Relaxed surfaces of Mg2SbN3 (Cmc21)

Miller indices refer to the conventional cell with roughly a = 10.3 Å, b = 5.9 Å, c = 5.4 Å. A slab's termination, or an adsorbate's site, needn't be the most stable one. Unless it was free, the lattice is the bulk crystal's, which may come from another functional.

A (010) slab with O added as an adsorbate (12 Mg, 18 N, 1 O and 6 Sb atoms, net moment 2 μB), relaxed in r2SCAN+rVV10 with the first 18 atoms held:
37
Lattice="5.3432 0 0 0 10.2381 0 0 0 21.3412" pbc="T T F"
N 3.304 0 6.006
N 3.296 3.46 6.068
N 3.296 6.779 6.068
Mg 5.278 3.379 6.178
Mg 5.278 6.859 6.178
Sb 5.182 0 6.276
N 0.625 1.649 6.939
Mg 2.678 1.739 6.916
Sb 2.749 5.119 6.872
Mg 2.678 8.499 6.916
N 0.625 8.589 6.939
N 0.691 5.119 7.043
N 3.345 5.119 8.876
N 3.28 1.646 8.965
Mg 0.011 1.744 8.971
Sb 0.031 5.119 9.012
Mg 0.011 8.494 8.971
N 3.28 8.592 8.965
Sb 2.713 0 9.834
Mg 2.698 3.411 9.936
N 0.619 3.479 9.872
N 0.619 6.76 9.872
Mg 2.698 6.828 9.936
N 0.679 0 9.975
N 3.376 0.001 11.81
Mg 5.32 3.299 11.814
Mg 5.319 6.94 11.814
N 3.284 3.546 11.944
N 3.283 6.694 11.943
Sb 0.091 0 11.975
Mg 2.636 1.777 12.656
Mg 2.634 8.464 12.655
N 0.647 1.671 12.763
N 0.645 8.569 12.764
N 0.6 5.118 12.943
Sb 2.892 5.12 13.093
O 0.011 5.135 14.051

A (010) slab with O added as an adsorbate (12 Mg, 18 N, 1 O and 6 Sb atoms), relaxed in r2SCAN+rVV10 with the first 18 atoms held:
37
Lattice="5.3432 0 0 0 10.2381 0 0 0 21.3412" pbc="T T F"
N 3.304 0 6.006
N 3.296 3.46 6.068
N 3.296 6.779 6.068
Mg 5.278 3.379 6.178
Mg 5.278 6.859 6.178
Sb 5.182 0 6.276
N 0.625 1.649 6.939
Mg 2.678 1.739 6.916
Sb 2.749 5.119 6.872
Mg 2.678 8.499 6.916
N 0.625 8.589 6.939
N 0.691 5.119 7.043
N 3.345 5.119 8.876
N 3.28 1.646 8.965
Mg 0.011 1.744 8.971
Sb 0.031 5.119 9.012
Mg 0.011 8.494 8.971
N 3.28 8.592 8.965
Sb 2.729 0.005 9.836
Mg 2.661 3.376 9.871
N 0.586 3.471 9.897
N 0.607 6.769 9.876
Mg 2.683 6.862 9.874
N 0.695 0.001 9.97
N 3.379 0.014 11.814
N 3.255 3.51 11.841
N 3.29 6.792 11.9
Mg 5.338 6.83 11.923
Sb 0.087 10.155 11.932
Mg 5.312 3.382 12.02
Sb 2.494 5.134 12.547
Mg 2.622 8.5 12.699
N 0.725 1.604 12.793
N 0.631 8.54 12.795
Mg 2.916 1.797 12.898
N 0.624 5.13 12.861
O 4.857 1.979 13.597

A (010) slab with O added as an adsorbate (12 Mg, 18 N, 1 O and 6 Sb atoms), relaxed in r2SCAN+rVV10 with the first 18 atoms held:
37
Lattice="5.3432 0 0 0 10.2381 0 0 0 21.3412" pbc="T T F"
N 3.304 0 6.006
N 3.296 3.46 6.068
N 3.296 6.779 6.068
Mg 5.278 3.379 6.178
Mg 5.278 6.859 6.178
Sb 5.182 0 6.276
N 0.625 1.649 6.939
Mg 2.678 1.739 6.916
Sb 2.749 5.119 6.872
Mg 2.678 8.499 6.916
N 0.625 8.589 6.939
N 0.691 5.119 7.043
N 3.345 5.119 8.876
N 3.28 1.646 8.965
Mg 0.011 1.744 8.971
Sb 0.031 5.119 9.012
Mg 0.011 8.494 8.971
N 3.28 8.592 8.965
Sb 2.71 0.001 9.834
Mg 2.688 3.372 9.888
N 0.613 3.47 9.88
N 0.61 6.765 9.878
Mg 2.688 6.866 9.893
N 0.672 0.006 9.965
N 3.371 10.23 11.789
Mg 0.038 3.444 11.919
N 3.329 3.486 11.896
Mg 0.021 6.847 11.931
N 3.308 6.79 11.93
Sb 0.083 10.164 11.948
Sb 2.546 5.124 12.596
Mg 2.63 8.516 12.744
N 0.623 1.684 12.756
Mg 2.797 1.752 12.793
N 0.665 5.135 12.843
N 0.642 8.55 12.801
O 1.347 1.505 13.996

A (010) slab with S added as an adsorbate (12 Mg, 18 N, 1 S and 6 Sb atoms), relaxed in r2SCAN+rVV10 with the first 18 atoms held:
37
Lattice="5.3432 0 0 0 10.2381 0 0 0 21.3412" pbc="T T F"
N 3.304 0 6.006
N 3.296 3.46 6.068
N 3.296 6.779 6.068
Mg 5.278 3.379 6.178
Mg 5.278 6.859 6.178
Sb 5.182 0 6.276
N 0.625 1.649 6.939
Mg 2.678 1.739 6.916
Sb 2.749 5.119 6.872
Mg 2.678 8.499 6.916
N 0.625 8.589 6.939
N 0.691 5.119 7.043
N 3.345 5.119 8.876
N 3.28 1.646 8.965
Mg 0.011 1.744 8.971
Sb 0.031 5.119 9.012
Mg 0.011 8.494 8.971
N 3.28 8.592 8.965
Sb 2.713 0 9.831
Mg 2.686 3.393 9.898
N 0.609 3.479 9.883
N 0.608 6.76 9.883
Mg 2.686 6.845 9.899
N 0.683 0 9.967
N 3.392 -0.001 11.8
Mg 0.051 3.359 11.898
N 3.293 3.498 11.893
N 3.292 6.738 11.894
Mg 0.051 6.881 11.898
Sb 0.106 0 11.97
Mg 2.652 1.749 12.657
Mg 2.652 8.488 12.658
N 0.667 1.661 12.765
N 0.667 8.578 12.765
Sb 2.833 5.117 12.874
N 0.707 5.121 12.963
S 4.996 5.123 14.368

A (010) slab with S added as an adsorbate (12 Mg, 18 N, 1 S and 6 Sb atoms), relaxed in r2SCAN+rVV10 with the first 18 atoms held:
37
Lattice="5.3432 0 0 0 10.2381 0 0 0 21.3412" pbc="T T F"
N 3.304 0 6.006
N 3.296 3.46 6.068
N 3.296 6.779 6.068
Mg 5.278 3.379 6.178
Mg 5.278 6.859 6.178
Sb 5.182 0 6.276
N 0.625 1.649 6.939
Mg 2.678 1.739 6.916
Sb 2.749 5.119 6.872
Mg 2.678 8.499 6.916
N 0.625 8.589 6.939
N 0.691 5.119 7.043
N 3.345 5.119 8.876
N 3.28 1.646 8.965
Mg 0.011 1.744 8.971
Sb 0.031 5.119 9.012
Mg 0.011 8.494 8.971
N 3.28 8.592 8.965
Sb 2.721 0.004 9.839
Mg 2.679 3.366 9.878
N 0.602 3.467 9.881
N 0.611 6.766 9.875
Mg 2.688 6.863 9.888
N 0.685 0.022 9.99
N 3.359 10.237 11.797
N 3.278 3.431 11.877
Mg 5.342 3.395 11.928
Mg 0.026 6.83 11.93
N 3.312 6.761 11.921
Sb 0.058 10.161 11.953
Sb 2.538 5.091 12.566
Mg 2.648 8.493 12.722
N 0.645 1.624 12.821
N 0.659 5.102 12.82
N 0.661 8.548 12.771
Mg 2.776 1.736 12.954
S 4.883 1.598 14.298

A (010) slab (12 Mg, 18 N and 6 Sb atoms), relaxed in r2SCAN+rVV10 with the first 18 atoms held:
36
Lattice="5.3432 0 0 0 10.2381 0 0 0 21.3412" pbc="T T F"
N 3.304 0 6.006
N 3.296 3.46 6.068
N 3.296 6.779 6.068
Mg 5.278 3.379 6.178
Mg 5.278 6.859 6.178
Sb 5.182 0 6.276
N 0.625 1.649 6.939
Mg 2.678 1.739 6.916
Sb 2.749 5.119 6.872
Mg 2.678 8.499 6.916
N 0.625 8.589 6.939
N 0.691 5.119 7.043
N 3.345 5.119 8.876
N 3.28 1.646 8.965
Mg 0.011 1.744 8.971
Sb 0.031 5.119 9.012
Mg 0.011 8.494 8.971
N 3.28 8.592 8.965
Sb 2.703 0 9.829
Mg 2.682 3.375 9.87
N 0.608 3.473 9.877
N 0.609 6.765 9.877
Mg 2.683 6.863 9.87
N 0.674 0 9.966
N 3.364 0 11.798
Mg 0.007 3.38 11.925
N 3.298 3.469 11.901
N 3.298 6.769 11.902
Mg 0.008 6.859 11.925
Sb 0.079 0 11.969
Sb 2.512 5.119 12.564
Mg 2.608 1.74 12.663
Mg 2.609 8.498 12.663
N 0.626 1.659 12.775
N 0.634 5.119 12.836
N 0.626 8.579 12.775

A (010) slab with S added as an adsorbate (12 Mg, 18 N, 1 S and 6 Sb atoms), relaxed in HSE06+D4 with the first 18 atoms held:
37
Lattice="5.3432 0 0 0 10.2381 0 0 0 21.3412" pbc="T T F"
N 3.304 0 6.006
N 3.296 3.46 6.068
N 3.296 6.779 6.068
Mg 5.278 3.379 6.178
Mg 5.278 6.859 6.178
Sb 5.182 0 6.276
N 0.625 1.649 6.939
Mg 2.678 1.739 6.916
Sb 2.749 5.119 6.872
Mg 2.678 8.499 6.916
N 0.625 8.589 6.939
N 0.691 5.119 7.043
N 3.345 5.119 8.876
N 3.28 1.646 8.965
Mg 0.011 1.744 8.971
Sb 0.031 5.119 9.012
Mg 0.011 8.494 8.971
N 3.28 8.592 8.965
Sb 2.712 0 9.804
N 0.694 0 9.94
Mg 2.68 3.392 9.872
N 0.61 3.482 9.86
N 0.61 6.756 9.859
Mg 2.68 6.846 9.872
N 3.397 0 11.752
Sb 0.1 0 11.918
Mg 0.048 3.355 11.862
N 3.291 3.498 11.857
N 3.291 6.74 11.857
Mg 0.048 6.883 11.862
Mg 2.641 1.748 12.59
Mg 2.641 8.49 12.59
N 0.664 1.652 12.703
N 0.665 8.586 12.702
Sb 2.833 5.119 12.808
N 0.72 5.119 12.913
S 4.984 5.119 14.294
